Relaxed structures from a DFT study of the Si vacancy at the 30° Shockley partial in Si (Fd-3m)

They can include metastable forms and reference structures, such as a clean host or a free molecule. Learned potentials proposed many of the starting structures, and made any amorphous part.

The defect in the dipole's cell (Si575, charge -2), relaxed in r2SCAN:
575
Lattice="20.5541 -18.8822 0.9265 19.5229 18.8822 -0.7957 0 0 15.3992" pbc="T T T"
Si 11.989 9.046 -0.322
Si 27.58 9.798 -0.267
Si 16.502 5.899 -0.151
Si 25.401 6.657 -0.167
Si 25.37 9.006 -0.18
Si 14.219 9.859 -0.224
Si 14.224 12.242 -0.23
Si 16.557 3.541 -0.079
Si 23.246 3.523 -0.057
Si 23.186 5.877 -0.116
Si 18.73 6.675 -0.119
Si 18.704 9.034 -0.142
Si 20.932 9.808 -0.134
Si 20.933 12.166 -0.112
Si 23.157 12.945 -0.134
Si 16.477 12.986 -0.138
Si 16.519 15.349 -0.083
Si 23.187 15.303 -0.072
Si 21.033 2.743 -0.034
Si 18.771 16.12 -0.038
Si 12.382 -0.41 0.144
Si 18.927 -0.391 0.091
Si 14.555 0.394 0.074
Si 21.136 0.388 0.075
Si 19.051 -2.746 0.187
Si 12.421 -2.779 0.267
Si 25.749 -2.751 0.27
Si 28.083 -6.657 0.41
Si 10.288 -6.04 0.434
Si 10.283 -3.731 0.436
Si 30.306 -3.436 0.44
Si 30.314 -5.822 0.51
Si 8.052 -6.747 0.554
Si 5.874 -2.781 0.668
Si 32.571 -2.671 0.793
Si 5.95 -0.398 0.844
Si 3.786 0.407 0.929
Si 39.481 -0.39 1.024
Si 37.265 0.411 1.04
Si 32.765 -0.322 1.189
Si 4.064 2.762 1.156
Si 6.332 3.53 1.241
Si 6.378 5.895 1.319
Si 33.105 3.614 1.418
Si 33.129 5.948 1.476
Si 8.627 6.652 1.52
Si 28.725 6.675 1.597
Si 28.699 9.021 1.628
Si 10.874 9.851 1.58
Si 9.185 -0.626 1.717
Si 10.953 2.697 1.682
Si 30.9 2.863 1.658
Si 13.138 5.889 1.681
Si 26.522 5.875 1.747
Si 15.348 9.058 1.717
Si 13.178 3.524 1.766
Si 26.583 3.521 1.788
Si 19.849 5.886 1.817
Si 15.366 6.69 1.753
Si 22.071 6.661 1.809
Si 22.041 9.016 1.79
Si 17.584 9.827 1.775
Si 24.261 9.791 1.754
Si 24.253 12.142 1.774
Si 17.591 12.189 1.791
Si 19.826 12.961 1.818
Si 24.373 2.739 1.868
Si 17.688 2.753 1.871
Si 19.909 3.53 1.88
Si 19.87 15.32 1.879
Si 22.101 16.106 1.873
Si 15.604 -0.394 2.048
Si 22.27 -0.396 2.007
Si 28.8 -0.381 1.985
Si 11.246 0.369 2.039
Si 17.812 0.398 2.015
Si 24.472 0.385 1.979
Si 17.949 -16.113 2.077
Si 20.179 -15.322 2.066
Si 20.236 -12.963 2.144
Si 20.177 -3.531 2.123
Si 22.393 -2.75 2.133
Si 15.726 -2.75 2.133
Si 15.818 -12.157 2.198
Si 22.466 -12.179 2.165
Si 15.82 -9.809 2.228
Si 22.485 -9.819 2.198
Si 18.035 -9.024 2.192
Si 24.717 -9.039 2.247
Si 18.014 -6.67 2.182
Si 24.706 -6.677 2.23
Si 13.569 -5.906 2.243
Si 20.23 -5.886 2.175
Si 13.527 -3.552 2.194
Si 26.9 -3.525 2.233
Si 11.389 -9.073 2.345
Si 26.936 -5.888 2.309
Si 9.167 -2.887 2.327
Si 29.124 -2.703 2.315
Si 30.868 0.606 2.278
Si 29.2 -9.848 2.405
Si 11.375 -6.733 2.37
Si 31.442 -6.649 2.462
Si 6.945 -5.971 2.499
Si 6.959 -3.629 2.544
Si 33.688 -5.879 2.639
Si 33.723 -3.513 2.695
Si 7.251 0.362 2.696
Si 35.994 -2.756 2.794
Si 2.695 -0.404 2.836
Si 0.498 0.402 2.87
Si 36.263 -0.399 2.994
Si 34.095 0.402 3.045
Si 7.478 2.704 3.149
Si 34.195 2.773 3.287
Si 32.028 6.717 3.422
Si 9.749 3.435 3.537
Si 9.754 5.828 3.479
Si 11.991 9.038 3.533
Si 29.803 3.705 3.559
Si 29.793 6.012 3.555
Si 11.989 6.657 3.58
Si 14.229 9.828 3.64
Si 27.594 9.785 3.587
Si 14.323 2.744 3.734
Si 27.663 2.761 3.738
Si 16.495 5.902 3.7
Si 23.195 5.878 3.735
Si 18.726 6.676 3.732
Si 25.411 6.66 3.682
Si 18.702 9.036 3.708
Si 25.376 9.011 3.67
Si 20.931 9.811 3.717
Si 14.245 12.196 3.651
Si 20.935 12.17 3.736
Si 23.163 12.947 3.714
Si 16.488 12.967 3.726
Si 21.042 2.746 3.816
Si 16.549 3.54 3.774
Si 23.257 3.523 3.793
Si 16.537 15.327 3.793
Si 23.203 15.307 3.773
Si 18.78 16.112 3.824
Si 18.961 -0.388 3.939
Si 21.166 0.392 3.929
Si 27.706 0.395 3.898
Si 21.27 -16.115 3.981
Si 16.88 -15.309 4.03
Si 23.514 -15.323 4.013
Si 19.056 -2.743 4.038
Si 12.23 -0.426 4.05
Si 25.531 -0.396 3.951
Si 14.444 0.392 3.955
Si 16.917 -12.954 4.103
Si 23.575 -12.963 4.091
Si 19.136 -12.17 4.079
Si 19.145 -9.813 4.112
Si 21.368 -9.03 4.119
Si 21.35 -6.673 4.108
Si 16.901 -5.888 4.108
Si 23.575 -5.894 4.139
Si 16.849 -3.534 4.059
Si 23.526 -3.537 4.079
Si 12.414 -2.773 4.125
Si 25.747 -2.745 4.123
Si 25.817 -12.187 4.16
Si 12.508 -9.835 4.245
Si 25.843 -9.818 4.185
Si 14.712 -9.028 4.163
Si 14.692 -6.679 4.157
Si 28.083 -9.036 4.303
Si 28.09 -6.656 4.258
Si 10.244 -5.92 4.292
Si 10.223 -3.557 4.299
Si 30.337 -3.446 4.296
Si 8.049 -6.746 4.407
Si 30.328 -5.833 4.354
Si 5.911 -2.802 4.512
Si 32.626 -2.725 4.629
Si 6.118 -0.436 4.631
Si 3.905 0.388 4.732
Si 30.936 0.604 4.728
Si 39.493 -0.401 4.926
Si 33.001 -0.394 4.961
Si 37.307 0.404 4.974
Si 4.081 2.753 4.994
Si 6.344 3.518 5.074
Si 33.14 3.613 5.242
Si 6.385 5.888 5.159
Si 33.142 5.95 5.319
Si 30.944 2.852 5.391
Si 8.631 6.649 5.364
Si 10.873 9.851 5.431
Si 10.925 2.683 5.548
Si 13.128 5.878 5.537
Si 28.716 6.696 5.531
Si 28.696 9.036 5.517
Si 13.161 3.508 5.621
Si 26.514 5.886 5.613
Si 15.361 6.678 5.612
Si 15.348 9.045 5.585
Si 22.041 9.015 5.64
Si 17.586 9.818 5.632
Si 24.261 9.788 5.606
Si 24.248 12.138 5.629
Si 24.365 2.741 5.735
Si 17.694 2.756 5.718
Si 19.915 3.532 5.73
Si 26.567 3.534 5.671
Si 19.853 5.888 5.666
Si 22.075 6.661 5.659
Si 17.598 12.179 5.654
Si 19.832 12.958 5.672
Si 19.878 15.317 5.737
Si 22.111 16.106 5.72
Si 29.003 -0.35 5.753
Si 17.834 0.401 5.842
Si 17.958 -16.11 5.936
Si 20.184 -15.315 5.922
Si 15.637 -0.394 5.857
Si 22.27 -0.395 5.886
Si 24.474 0.388 5.884
Si 20.238 -12.957 5.996
Si 15.828 -12.152 6.044
Si 22.467 -12.171 6.017
Si 22.488 -9.811 6.048
Si 18.038 -9.021 6.043
Si 18.014 -6.668 6.036
Si 20.231 -5.885 6.028
Si 13.533 -3.554 6.044
Si 20.178 -3.529 5.975
Si 15.731 -2.749 5.976
Si 22.395 -2.75 5.987
Si 11.089 0.35 5.989
Si 15.823 -9.804 6.078
Si 24.721 -9.03 6.098
Si 24.716 -6.666 6.078
Si 13.574 -5.907 6.087
Si 26.921 -3.506 6.079
Si 11.389 -9.069 6.175
Si 11.377 -6.733 6.173
Si 26.95 -5.874 6.155
Si 29.157 -2.687 6.153
Si 29.201 -9.849 6.254
Si 31.441 -6.647 6.32
Si 9.139 -2.877 6.305
Si 6.94 -5.978 6.358
Si 6.941 -3.635 6.424
Si 33.69 -5.892 6.498
Si 33.731 -3.53 6.565
Si 2.763 -0.405 6.649
Si 7.083 0.391 6.647
Si 35.991 -2.755 6.655
Si 0.569 0.4 6.709
Si 36.183 -0.391 6.888
Si 33.996 0.434 6.945
Si 9.136 -0.622 6.958
Si 7.446 2.722 7.019
Si 34.177 2.79 7.145
Si 9.746 5.834 7.333
Si 32.037 6.714 7.27
Si 9.732 3.444 7.393
Si 29.897 3.495 7.429
Si 29.854 5.864 7.411
Si 11.984 6.66 7.432
Si 11.989 9.042 7.385
Si 25.405 6.655 7.548
Si 25.371 9.005 7.525
Si 14.224 9.84 7.499
Si 27.583 9.793 7.456
Si 14.235 12.216 7.524
Si 14.336 2.743 7.58
Si 27.692 2.753 7.593
Si 16.556 3.542 7.623
Si 16.501 5.901 7.553
Si 23.189 5.876 7.591
Si 18.73 6.676 7.583
Si 18.704 9.034 7.563
Si 20.932 9.809 7.569
Si 20.933 12.167 7.592
Si 23.156 12.945 7.568
Si 16.485 12.973 7.579
Si 23.186 15.303 7.631
Si 27.922 0.414 7.737
Si 21.039 2.744 7.671
Si 23.254 3.522 7.657
Si 16.529 15.333 7.657
Si 18.78 16.115 7.678
Si 21.29 -16.114 7.827
Si 12.378 -0.41 7.844
Si 18.933 -0.389 7.799
Si 25.69 -0.388 7.785
Si 14.551 0.394 7.775
Si 21.147 0.389 7.794
Si 16.873 -15.311 7.882
Si 23.53 -15.324 7.854
Si 23.583 -12.963 7.935
Si 19.135 -12.168 7.931
Si 16.844 -3.531 7.91
Si 23.54 -3.527 7.927
Si 19.053 -2.744 7.889
Si 16.915 -12.954 7.954
Si 25.825 -12.19 8.005
Si 19.148 -9.811 7.963
Si 25.847 -9.82 8.033
Si 14.708 -9.032 8.014
Si 21.372 -9.026 7.97
Si 14.683 -6.681 8.009
Si 21.358 -6.668 7.957
Si 16.893 -5.886 7.96
Si 23.584 -5.886 7.988
Si 12.419 -2.778 7.968
Si 25.768 -2.742 7.972
Si 12.495 -9.823 8.094
Si 28.09 -6.652 8.109
Si 10.286 -6.038 8.136
Si 10.28 -3.729 8.136
Si 28.084 -9.034 8.151
Si 30.322 -5.817 8.207
Si 30.33 -3.424 8.157
Si 8.052 -6.75 8.263
Si 5.873 -2.781 8.37
Si 32.614 -2.711 8.478
Si 5.944 -0.397 8.546
Si 3.778 0.407 8.634
Si 39.527 -0.399 8.758
Si 37.332 0.404 8.814
Si 32.914 -0.382 8.851
Si 4.061 2.763 8.857
Si 6.33 3.53 8.941
Si 6.377 5.896 9.018
Si 33.135 3.606 9.119
Si 33.142 5.942 9.17
Si 8.626 6.654 9.219
Si 10.871 9.86 9.281
Si 9.181 -0.625 9.415
Si 10.951 2.697 9.382
Si 30.974 2.76 9.388
Si 13.137 5.889 9.383
Si 28.745 6.648 9.358
Si 28.707 9.002 9.353
Si 15.349 9.052 9.436
Si 13.176 3.524 9.466
Si 26.598 3.518 9.539
Si 19.85 5.886 9.518
Si 26.532 5.87 9.462
Si 15.366 6.686 9.461
Si 22.071 6.661 9.513
Si 22.041 9.015 9.492
Si 17.585 9.825 9.483
Si 24.261 9.791 9.457
Si 24.253 12.142 9.476
Si 17.592 12.187 9.508
Si 19.827 12.96 9.525
Si 24.39 2.735 9.583
Si 17.688 2.752 9.571
Si 19.909 3.53 9.581
Si 19.871 15.319 9.594
Si 22.102 16.107 9.579
Si 15.601 -0.395 9.747
Si 22.322 -0.392 9.711
Si 11.242 0.369 9.739
Si 17.809 0.397 9.715
Si 24.548 0.383 9.708
Si 17.97 -16.11 9.78
Si 20.193 -15.317 9.766
Si 20.243 -12.959 9.844
Si 20.187 -3.526 9.822
Si 15.725 -2.75 9.833
Si 22.408 -2.747 9.835
Si 28.953 -0.352 9.771
Si 15.827 -12.155 9.897
Si 22.471 -12.175 9.864
Si 15.825 -9.807 9.926
Si 22.489 -9.814 9.897
Si 18.04 -9.02 9.891
Si 24.72 -9.034 9.946
Si 18.019 -6.667 9.881
Si 24.712 -6.671 9.929
Si 13.569 -5.907 9.944
Si 20.236 -5.882 9.875
Si 13.527 -3.553 9.894
Si 26.911 -3.518 9.933
Si 11.39 -9.072 10.049
Si 26.941 -5.882 10.008
Si 9.166 -2.885 10.027
Si 29.132 -2.698 10.027
Si 31.108 0.494 10.034
Si 29.199 -9.844 10.106
Si 11.374 -6.733 10.07
Si 31.436 -6.636 10.173
Si 6.945 -5.969 10.203
Si 6.959 -3.627 10.246
Si 33.668 -5.833 10.363
Si 7.25 0.364 10.395
Si 33.666 -3.448 10.456
Si 35.963 -2.738 10.507
Si 2.702 -0.405 10.553
Si 0.508 0.401 10.603
Si 36.233 -0.386 10.741
Si 34.052 0.414 10.811
Si 7.476 2.706 10.849
Si 34.229 2.789 10.985
Si 32.039 6.704 11.121
Si 9.748 3.437 11.237
Si 9.753 5.831 11.178
Si 11.988 9.045 11.233
Si 29.91 3.541 11.339
Si 29.846 5.886 11.283
Si 11.988 6.662 11.28
Si 14.22 9.848 11.346
Si 27.595 9.785 11.292
Si 14.322 2.742 11.433
Si 16.496 5.896 11.402
Si 23.197 5.875 11.435
Si 18.725 6.673 11.432
Si 25.413 6.658 11.388
Si 18.703 9.033 11.41
Si 25.377 9.009 11.371
Si 20.931 9.81 11.417
Si 14.226 12.226 11.36
Si 20.938 12.169 11.439
Si 23.165 12.948 11.415
Si 16.474 12.984 11.431
Si 21.045 2.744 11.515
Si 27.716 2.727 11.465
Si 16.548 3.536 11.473
Si 23.259 3.52 11.497
Si 16.511 15.348 11.501
Si 23.208 15.307 11.475
Si 18.763 16.116 11.529
Si 18.968 -0.389 11.629
Si 21.177 0.39 11.617
Si 21.27 -16.114 11.688
Si 16.899 -15.295 11.725
Si 23.514 -15.323 11.716
Si 19.06 -2.745 11.735
Si 12.227 -0.427 11.748
Si 25.661 -0.385 11.676
Si 14.441 0.391 11.654
Si 27.879 0.382 11.725
Si 23.574 -12.963 11.793
Si 16.929 -12.944 11.803
Si 19.144 -12.16 11.778
Si 19.151 -9.805 11.812
Si 21.373 -9.024 11.819
Si 21.358 -6.666 11.808
Si 16.902 -5.889 11.807
Si 23.583 -5.887 11.84
Si 16.851 -3.536 11.756
Si 23.544 -3.528 11.78
Si 12.414 -2.775 11.825
Si 25.768 -2.741 11.834
Si 25.816 -12.187 11.86
Si 12.509 -9.847 11.941
Si 25.841 -9.819 11.886
Si 14.713 -9.033 11.863
Si 14.693 -6.683 11.855
Si 28.078 -9.034 12.002
Si 28.081 -6.656 11.962
Si 10.244 -5.92 11.992
Si 10.223 -3.558 11.999
Si 30.297 -3.435 12.019
Si 8.05 -6.746 12.109
Si 30.307 -5.818 12.058
Si 5.914 -2.798 12.212
Si 32.467 -2.443 12.28
Si 6.125 -0.434 12.334
Si 32.258 0.104 12.398
Si 3.915 0.39 12.439
Si 39.462 -0.399 12.648
Si 37.266 0.41 12.705
Si 4.081 2.755 12.697
Si 6.345 3.521 12.775
Si 33.122 3.632 12.923
Si 6.386 5.89 12.86
Si 33.158 5.953 13.016
Si 31.09 2.488 13.084
Si 8.631 6.654 13.064
Si 10.872 9.864 13.129
Si 10.925 2.684 13.247
Si 13.128 5.879 13.235
Si 28.732 6.666 13.21
Si 28.704 9.013 13.205
Si 13.162 3.509 13.32
Si 26.522 5.874 13.308
Si 15.36 6.679 13.309
Si 15.347 9.047 13.277
Si 22.041 9.014 13.338
Si 17.584 9.822 13.328
Si 24.259 9.789 13.303
Si 24.25 12.138 13.328
Si 17.595 12.184 13.346
Si 24.375 2.736 13.432
Si 17.693 2.752 13.416
Si 19.912 3.53 13.425
Si 26.581 3.522 13.368
Si 19.852 5.886 13.363
Si 22.072 6.661 13.355
Si 19.831 12.96 13.369
Si 19.877 15.319 13.431
Si 22.111 16.107 13.418
Si 17.835 0.398 13.533
Si 17.947 -16.106 13.642
Si 20.175 -15.316 13.627
Si 15.637 -0.396 13.552
Si 22.275 -0.396 13.568
Si 29.277 -0.276 13.592
Si 24.481 0.381 13.558
Si 20.233 -12.959 13.699
Si 22.462 -12.174 13.718
Si 15.835 -12.145 13.742
Si 22.484 -9.816 13.748
Si 18.042 -9.016 13.742
Si 18.018 -6.665 13.735
Si 20.234 -5.883 13.726
Si 13.534 -3.557 13.742
Si 20.182 -3.528 13.673
Si 15.731 -2.751 13.673
Si 22.399 -2.75 13.683
Si 11.092 0.35 13.689
Si 15.83 -9.801 13.777
Si 24.714 -9.036 13.799
Si 24.71 -6.675 13.781
Si 13.575 -5.911 13.785
Si 26.924 -3.518 13.791
Si 11.391 -9.078 13.871
Si 11.379 -6.74 13.871
Si 26.937 -5.88 13.86
Si 29.121 -2.634 13.874
Si 29.2 -9.843 13.953
Si 31.429 -6.632 14.012
Si 9.142 -2.876 14.005
Si 6.939 -5.972 14.054
Si 6.942 -3.632 14.122
Si 33.646 -5.786 14.167
Si 33.643 -3.376 14.197
Si 35.932 -2.709 14.34
Si 2.764 -0.405 14.349
Si 7.091 0.392 14.347
Si 0.569 0.401 14.405
Si 35.966 -0.335 14.539
Si 33.679 0.484 14.522
Si 9.142 -0.622 14.659
Si 7.449 2.724 14.719
Si 34.133 2.795 14.844
Si 29.932 3.428 15.012
Si 9.747 5.837 15.031
Si 32.031 6.7 14.961
Si 9.734 3.447 15.093
Si 29.858 5.813 15.077
Si 11.985 6.663 15.129
Si 14.336 2.742 15.279
Si 27.71 2.711 15.27
Si 27.841 0.354 15.35
Si 21.285 -16.114 15.528
Si 25.627 -0.399 15.484
Si 16.841 -15.317 15.585
Si 23.526 -15.324 15.556
Si 23.58 -12.964 15.636
Si 19.126 -12.173 15.632
Si 16.842 -3.534 15.609
Si 23.529 -3.537 15.63
Si 16.905 -12.96 15.655
Si 25.822 -12.192 15.705
Si 19.143 -9.816 15.663
Si 25.844 -9.823 15.732
Si 14.705 -9.037 15.712
Si 21.366 -9.032 15.67
Si 14.681 -6.686 15.709
Si 21.352 -6.674 15.658
Si 16.892 -5.889 15.659
Si 23.576 -5.894 15.688
Si 12.493 -9.834 15.792
Si 28.081 -9.036 15.852
